Relaxed crystal structures

NaCa5Cr4Si5O20(AsO4) (I-4c2), relaxed in r2SCAN+U:
{"group": "I-4c2", "cell": {"a": 12.04, "c": 12.024}, "sites": [["Na", "4a", 0, 0, 0.25], ["As", "4b", 0, 0, 0], ["Si", "4c", 0, 0.5, 0.25], ["Ca", "4d", 0, 0.5, 0], ["Ca", "16i", 0.3754, 0.7514, 0.8728], ["Si", "16i", 0.1249, 0.749, 0.8751], ["Cr", "16i", 0.0012, 0.7484, 0.6265], ["O", "16i", 0.0396, 0.7933, 0.7794], ["O", "16i", 0.961, 0.7024, 0.4712], ["O", "16i", 0.1538, 0.2886, 0.6719], ["O", "16i", 0.8455, 0.2099, 0.5774], ["O", "16i", 0.548, 0.9053, 0.6641], ["O", "16i", 0.4478, 0.5969, 0.5878]]}

NaMg5Cr4Si5O20(AsO4) (I-4c2), relaxed in r2SCAN+U:
{"group": "I-4c2", "cell": {"a": 11.648, "c": 11.816}, "sites": [["Na", "4a", 0, 0, 0.25], ["As", "4b", 0, 0, 0], ["Si", "4c", 0, 0.5, 0.25], ["Mg", "4d", 0, 0.5, 0], ["Mg", "16i", 0.3756, 0.7573, 0.866], ["Si", "16i", 0.1244, 0.7474, 0.8753], ["Cr", "16i", 0.0012, 0.7481, 0.6257], ["O", "16i", 0.0319, 0.7941, 0.7825], ["O", "16i", 0.9657, 0.6956, 0.4699], ["O", "16i", 0.155, 0.2842, 0.6787], ["O", "16i", 0.8417, 0.2169, 0.577], ["O", "16i", 0.5548, 0.9084, 0.6593], ["O", "16i", 0.439, 0.5975, 0.5869]]}

Li3Cr2(AsO4)3 (Ia-3d), relaxed in r2SCAN+U:
{"group": "Ia-3d", "cell": {"a": 11.94}, "sites": [["Li", "24c", 0.125, 0, 0.25], ["Cr", "16a", 0, 0, 0], ["As", "24d", 0.375, 0, 0.25], ["O", "96h", 0.0346, 0.0511, 0.6534]]}

NaCaMg4Cr4Si5O20(AsO4) (I-4c2), relaxed in r2SCAN+U:
{"group": "I-4c2", "cell": {"a": 11.668, "c": 12.015}, "sites": [["Na", "4a", 0, 0, 0.25], ["As", "4b", 0, 0, 0], ["Si", "4c", 0, 0.5, 0.25], ["Ca", "4d", 0, 0.5, 0], ["Mg", "16i", 0.3754, 0.758, 0.8619], ["Si", "16i", 0.124, 0.7495, 0.8741], ["Cr", "16i", 0.0006, 0.7494, 0.6259], ["O", "16i", 0.0314, 0.794, 0.7814], ["O", "16i", 0.9661, 0.7022, 0.469], ["O", "16i", 0.1559, 0.284, 0.6769], ["O", "16i", 0.8428, 0.2174, 0.5801], ["O", "16i", 0.5564, 0.906, 0.665], ["O", "16i", 0.4389, 0.5965, 0.5867]]}

NaCaMg4Cr4Si5O20(AsO4) (I-4c2), relaxed in r2SCANh:
{"group": "I-4c2", "cell": {"a": 11.637, "c": 11.984}, "sites": [["Na", "4a", 0, 0, 0.25], ["As", "4b", 0, 0, 0], ["Si", "4c", 0, 0.5, 0.25], ["Ca", "4d", 0, 0.5, 0], ["Mg", "16i", 0.3753, 0.7582, 0.8616], ["Si", "16i", 0.1239, 0.7495, 0.874], ["Cr", "16i", 0.0005, 0.7494, 0.6259], ["O", "16i", 0.0313, 0.7938, 0.7813], ["O", "16i", 0.9661, 0.7024, 0.4691], ["O", "16i", 0.1558, 0.2842, 0.6768], ["O", "16i", 0.843, 0.2172, 0.5805], ["O", "16i", 0.5561, 0.9058, 0.665], ["O", "16i", 0.4394, 0.5966, 0.5865]]}

Cs2CrO4 (Pnma), relaxed in r2SCAN+U:
{"group": "Pnma", "cell": {"a": 8.45, "b": 6.295, "c": 11.221}, "sites": [["Cs", "4c", 0.6686, 0.25, 0.4102], ["Cs", "4c", 0.9848, 0.25, 0.6951], ["Cr", "4c", 0.2353, 0.25, 0.4201], ["O", "4c", 0.0415, 0.25, 0.4125], ["O", "4c", 0.2922, 0.25, 0.5605], ["O", "8d", 0.3051, 0.0362, 0.3545]]}

Cs8Cr3TeO16 (Pm), relaxed in r2SCAN+U:
{"group": "Pm", "cell": {"a": 8.486, "b": 6.379, "c": 11.355, "beta": 89.88}, "sites": [["Cs", "1a", 0.6686, 0, 0.4102], ["Cs", "1b", 0.822, 0.5, 0.9087], ["Cs", "1b", 0.3324, 0.5, 0.5964], ["Cs", "1a", 0.1611, 0, 0.08], ["Cs", "1a", 0.9746, 0, 0.7016], ["Cs", "1b", 0.5094, 0.5, 0.1914], ["Cs", "1b", 0.0001, 0.5, 0.2969], ["Cs", "1a", 0.4804, 0, 0.803], ["Te", "1a", 0.2271, 0, 0.4182], ["Cr", "1b", 0.2584, 0.5, 0.9184], ["Cr", "1b", 0.7641, 0.5, 0.5788], ["Cr", "1a", 0.7272, 0, 0.0756], ["O", "1a", 0.013, 0, 0.4084], ["O", "1b", 0.4514, 0.5, 0.9101], ["O", "1b", 0.9572, 0.5, 0.5831], ["O", "1a", 0.5343, 0, 0.0809], ["O", "1a", 0.2932, 0, 0.5712], ["O", "1b", 0.2019, 0.5, 0.0572], ["O", "1b", 0.7035, 0.5, 0.4412], ["O", "1a", 0.7863, 0, 0.9371], ["O", "2c", 0.3053, 0.2336, 0.3469], ["O", "2c", 0.1889, 0.2886, 0.8538], ["O", "2c", 0.6957, 0.2892, 0.6453], ["O", "2c", 0.7959, 0.2112, 0.1407]]}

LiCaMg4Cr4Si5O20(AsO4) (I-4c2), relaxed in r2SCAN+U:
{"group": "I-4c2", "cell": {"a": 11.654, "c": 11.928}, "sites": [["Li", "4a", 0, 0, 0.25], ["As", "4b", 0, 0, 0], ["Si", "4c", 0, 0.5, 0.25], ["Ca", "4d", 0, 0.5, 0], ["Mg", "16i", 0.3757, 0.7559, 0.8643], ["Si", "16i", 0.1243, 0.7503, 0.874], ["Cr", "16i", 0.0006, 0.7498, 0.6263], ["O", "16i", 0.0322, 0.7969, 0.7812], ["O", "16i", 0.9663, 0.7025, 0.4688], ["O", "16i", 0.1565, 0.2837, 0.677], ["O", "16i", 0.8434, 0.217, 0.5776], ["O", "16i", 0.5566, 0.9055, 0.6651], ["O", "16i", 0.4401, 0.5949, 0.5901]]}

LiCaMg4Cr4Si5O20(AsO4) (C2), relaxed in r2SCAN+U:
{"group": "I2", "cell": {"a": 11.673, "b": 11.742, "c": 11.807, "beta": 90.05}, "sites": [["Li", "2a", 0, 0.2494, 0], ["Li", "2a", 0, 0.7514, 0], ["As", "2a", 0, 0.0012, 0], ["As", "2a", 0, 0.4998, 0], ["Si", "2b", 0.5, 0.2512, 0], ["Si", "2b", 0.5, 0.748, 0], ["Mg", "2b", 0.5, 0, 0], ["Mg", "2b", 0.5, 0.4988, 0], ["Ca", "4c", 0.7518, 0.8736, 0.3748], ["Mg", "4c", 0.6246, 0.1328, 0.7571], ["Mg", "4c", 0.244, 0.3669, 0.376], ["Mg", "4c", 0.3762, 0.6321, 0.7559], ["Si", "4c", 0.7483, 0.8752, 0.1179], ["Si", "4c", 0.8764, 0.1251, 0.7486], ["Si", "4c", 0.2516, 0.3748, 0.1313], ["Si", "4c", 0.1257, 0.624, 0.7478], ["Cr", "4c", 0.7477, 0.6256, -0.0018], ["Cr", "4c", -0.0017, 0.3738, 0.7448], ["Cr", "4c", 0.2504, 0.1264, 0.0035], ["Cr", "4c", 0.0008, 0.8741, 0.7519], ["O", "4c", 0.7961, 0.7812, 0.0282], ["O", "4c", 0.9694, 0.2184, 0.7933], ["O", "4c", 0.2004, 0.281, 0.0438], ["O", "4c", 0.0339, 0.7167, 0.7956], ["O", "4c", 0.6943, 0.4704, 0.9552], ["O", "4c", 0.0355, 0.5302, 0.6949], ["O", "4c", 0.3038, 0.9699, 0.9711], ["O", "4c", 0.9681, 0.0303, 0.7006], ["O", "4c", 0.2853, 0.6778, 0.1561], ["O", "4c", 0.846, 0.3207, 0.2945], ["O", "4c", 0.7183, 0.1731, 0.1553], ["O", "4c", 0.1555, 0.8204, 0.279], ["O", "4c", 0.2165, 0.5768, 0.8437], ["O", "4c", 0.1579, 0.4259, 0.2218], ["O", "4c", 0.7844, 0.0765, 0.8418], ["O", "4c", 0.8449, 0.9269, 0.2041], ["O", "4c", 0.9078, 0.6605, 0.5535], ["O", "4c", 0.4517, 0.3427, 0.9064], ["O", "4c", 0.0917, 0.1557, 0.5525], ["O", "4c", 0.5543, 0.8392, 0.9094], ["O", "4c", 0.5952, 0.5939, 0.4441], ["O", "4c", 0.5591, 0.4098, 0.5943], ["O", "4c", 0.4038, 0.0897, 0.4416], ["O", "4c", 0.4475, 0.9084, 0.5974]]}

LiCaMg4Cr4Si5O20(AsO4) (C2), relaxed in r2SCAN+U:
{"group": "C2", "cell": {"a": 11.749, "b": 16.609, "c": 10.2, "beta": 125.48}, "sites": [["Li", "2a", 0, 0.0241, 0], ["Li", "2a", 0, 0.4942, 0], ["As", "4c", 0.7511, -0.001, 0.0035], ["Si", "4c", 0.7498, 0.2495, 0.5025], ["Mg", "2b", 0, 0.7577, 0.5], ["Mg", "2b", 0, 0.2528, 0.5], ["Mg", "4c", 0.4302, 0.5648, 0.6222], ["Mg", "4c", 0.8068, 0.4322, 0.3851], ["Ca", "4c", 0.4397, 0.1889, 0.1277], ["Mg", "4c", 0.3197, 0.8101, 0.8678], ["Si", "4c", 0.3136, 0.437, 0.3754], ["Si", "4c", 0.9325, 0.5607, 0.6172], ["Si", "4c", 0.3067, 0.3147, 0.8659], ["Si", "4c", 0.4387, 0.6887, 0.1268], ["Cr", "4c", 0.0038, 0.3749, 0.2537], ["Cr", "4c", 0.7467, 0.6249, 0.7425], ["Cr", "4c", 0.4985, 0.3754, 0.7491], ["Cr", "4c", 0.7501, 0.6251, 0.2506], ["O", "4c", 0.1514, 0.4136, 0.2354], ["O", "4c", 0.9049, 0.5799, 0.7526], ["O", "4c", 0.3765, 0.3825, 0.8185], ["O", "4c", 0.5514, 0.6183, 0.1663], ["O", "4c", 0.3596, 0.832, 0.2758], ["O", "4c", 0.084, 0.1688, 0.7319], ["O", "4c", 0.1114, 0.8655, 0.6622], ["O", "4c", 0.4514, 0.129, 0.3445], ["O", "4c", 0.3542, 0.223, 0.8595], ["O", "4c", 0.493, 0.7803, 0.1285], ["O", "4c", 0.2868, 0.062, 0.4335], ["O", "4c", 0.8518, 0.9358, 0.5578], ["O", "4c", 0.6357, 0.5292, 0.6248], ["O", "4c", 0.017, 0.4683, 0.3787], ["O", "4c", 0.7032, 0.688, 0.0592], ["O", "4c", 0.6496, 0.3216, 0.9503], ["O", "4c", 0.2327, 0.7297, 0.6483], ["O", "4c", 0.5859, 0.2717, 0.3619], ["O", "4c", 0.8221, 0.1769, 0.4646], ["O", "4c", 0.3587, 0.8224, 0.5393], ["O", "4c", 0.2659, 0.5196, 0.8519], ["O", "4c", 0.4192, 0.4826, 0.1595], ["O", "4c", 0.6797, 0.0746, 0.0444], ["O", "4c", 0.6374, 0.9238, 0.9606]]}
